Relaxed structures from a DFT study of AlCl3F adsorbed on Al-terminated RuAl(100)

They can include metastable forms and reference structures, such as a clean host or a free molecule. Learned potentials proposed many of the starting structures, and made any amorphous part.

A slab (Al49Cl3FRu36), relaxed in rev-vdW-DF2 with the first 48 atoms held:
89
Lattice="10.7907 0 0 -4.1503 9.9606 0 0 0 27.5" pbc="T T F"
Al 0 0 6
Al 4.15 0.83 6
Al 8.3 1.66 6
Al 1.66 2.49 6
Al 5.81 3.32 6
Al -0.83 4.15 6
Al 3.32 4.98 6
Al 7.471 5.81 6
Al 0.83 6.64 6
Al 4.98 7.471 6
Al -1.66 8.3 6
Al 2.49 9.131 6
Ru 2.075 0.415 7.496
Ru 6.225 1.245 7.496
Ru -0.415 2.075 7.496
Ru 3.735 2.905 7.496
Ru 7.886 3.735 7.496
Ru 1.245 4.565 7.496
Ru 5.395 5.395 7.496
Ru -1.245 6.225 7.496
Ru 2.905 7.056 7.496
Ru 7.055 7.886 7.496
Ru 0.415 8.716 7.496
Ru 4.565 9.546 7.496
Al 0 0 8.993
Al 4.15 0.83 8.993
Al 8.3 1.66 8.993
Al 1.66 2.49 8.993
Al 5.81 3.32 8.993
Al -0.83 4.15 8.993
Al 3.32 4.98 8.993
Al 7.471 5.81 8.993
Al 0.83 6.64 8.993
Al 4.98 7.471 8.993
Al -1.66 8.3 8.993
Al 2.49 9.131 8.993
Ru 2.075 0.415 10.489
Ru 6.225 1.245 10.489
Ru -0.415 2.075 10.489
Ru 3.735 2.905 10.489
Ru 7.886 3.735 10.489
Ru 1.245 4.565 10.489
Ru 5.395 5.395 10.489
Ru -1.245 6.225 10.489
Ru 2.905 7.056 10.489
Ru 7.055 7.886 10.489
Ru 0.415 8.716 10.489
Ru 4.565 9.546 10.489
Al 4.139 0.825 11.96
Al 8.303 1.649 11.961
Al 1.66 2.478 11.959
Al 5.813 3.331 11.96
Al -0.836 4.161 11.96
Al 3.331 4.985 11.958
Al 7.463 5.85 12.015
Al 0.818 6.64 11.958
Al 5.018 7.48 12.013
Al -1.698 8.293 12.013
Al 2.503 9.133 11.96
Al 6.648 9.922 12.016
Ru 2.065 0.399 13.537
Ru 6.22 1.248 13.5
Ru -0.416 2.083 13.493
Ru 3.735 2.905 13.485
Ru 7.885 3.728 13.506
Ru 1.25 4.562 13.496
Ru 5.407 5.412 13.531
Ru -1.259 6.234 13.532
Ru 2.897 7.052 13.495
Ru 0.425 8.719 13.495
Ru 4.578 9.536 13.537
Ru 7.053 7.898 13.957
Al 4.142 0.837 14.769
Al 8.295 1.655 14.766
Al 1.669 2.487 14.765
Al 5.797 3.324 14.77
Al -0.819 4.151 14.768
Al 3.328 4.972 14.764
Al 0.83 6.632 14.764
Al 2.491 9.137 14.768
Al -0.031 0.152 14.949
Al 7.501 5.666 14.931
Al 4.829 7.439 14.932
Al -1.507 8.328 14.932
Al 7.068 7.822 16.54
F 7.435 5.993 16.754
Cl -0.026 0.125 17.286
Cl 4.941 7.331 17.344
Cl -1.57 8.186 17.344

A slab (Al49Cl3FRu36), relaxed in rev-vdW-DF2 with the first 48 atoms held:
89
Lattice="10.7907 0 0 -4.1503 9.9606 0 0 0 27.5" pbc="T T F"
Al 0 0 6
Al 4.15 0.83 6
Al 8.3 1.66 6
Al 1.66 2.49 6
Al 5.81 3.32 6
Al -0.83 4.15 6
Al 3.32 4.98 6
Al 7.471 5.81 6
Al 0.83 6.64 6
Al 4.98 7.471 6
Al -1.66 8.3 6
Al 2.49 9.131 6
Ru 2.075 0.415 7.496
Ru 6.225 1.245 7.496
Ru -0.415 2.075 7.496
Ru 3.735 2.905 7.496
Ru 7.886 3.735 7.496
Ru 1.245 4.565 7.496
Ru 5.395 5.395 7.496
Ru -1.245 6.225 7.496
Ru 2.905 7.056 7.496
Ru 7.055 7.886 7.496
Ru 0.415 8.716 7.496
Ru 4.565 9.546 7.496
Al 0 0 8.993
Al 4.15 0.83 8.993
Al 8.3 1.66 8.993
Al 1.66 2.49 8.993
Al 5.81 3.32 8.993
Al -0.83 4.15 8.993
Al 3.32 4.98 8.993
Al 7.471 5.81 8.993
Al 0.83 6.64 8.993
Al 4.98 7.471 8.993
Al -1.66 8.3 8.993
Al 2.49 9.131 8.993
Ru 2.075 0.415 10.489
Ru 6.225 1.245 10.489
Ru -0.415 2.075 10.489
Ru 3.735 2.905 10.489
Ru 7.886 3.735 10.489
Ru 1.245 4.565 10.489
Ru 5.395 5.395 10.489
Ru -1.245 6.225 10.489
Ru 2.905 7.056 10.489
Ru 7.055 7.886 10.489
Ru 0.415 8.716 10.489
Ru 4.565 9.546 10.489
Al 4.15 0.821 11.97
Al 8.301 1.661 11.965
Al 1.66 2.49 11.967
Al 5.81 3.326 11.967
Al -0.83 4.161 11.97
Al 3.327 4.987 11.973
Al 7.475 5.816 11.981
Al 0.827 6.641 11.982
Al 4.979 7.467 11.979
Al -1.662 8.299 11.985
Al 2.484 9.122 11.973
Al 6.642 9.951 11.971
Ru 2.075 0.414 13.53
Ru 6.228 1.246 13.515
Ru -0.416 2.073 13.515
Ru 3.738 2.904 13.516
Ru 7.883 3.74 13.52
Ru 1.252 4.568 13.525
Ru 5.411 5.397 13.546
Ru 2.894 7.051 13.55
Ru 0.408 8.703 13.549
Ru 4.557 9.549 13.524
Ru -1.247 6.241 13.555
Ru 7.061 7.877 13.551
Al 4.153 0.827 14.783
Al 8.3 1.671 14.79
Al 1.66 2.491 14.788
Al 5.814 3.316 14.792
Al -0.829 4.154 14.767
Al 3.328 4.975 14.794
Al 4.982 7.474 14.797
Al 2.478 9.131 14.796
Al 6.637 9.957 14.784
Al 7.494 5.804 14.871
Al 0.814 6.625 14.873
Al -1.667 8.322 14.882
F -1.673 8.358 16.804
Cl 7.804 5.655 17.515
Cl 0.583 6.373 17.518
Al -1.42 7.1 17.989
Cl -1.574 7.858 19.933
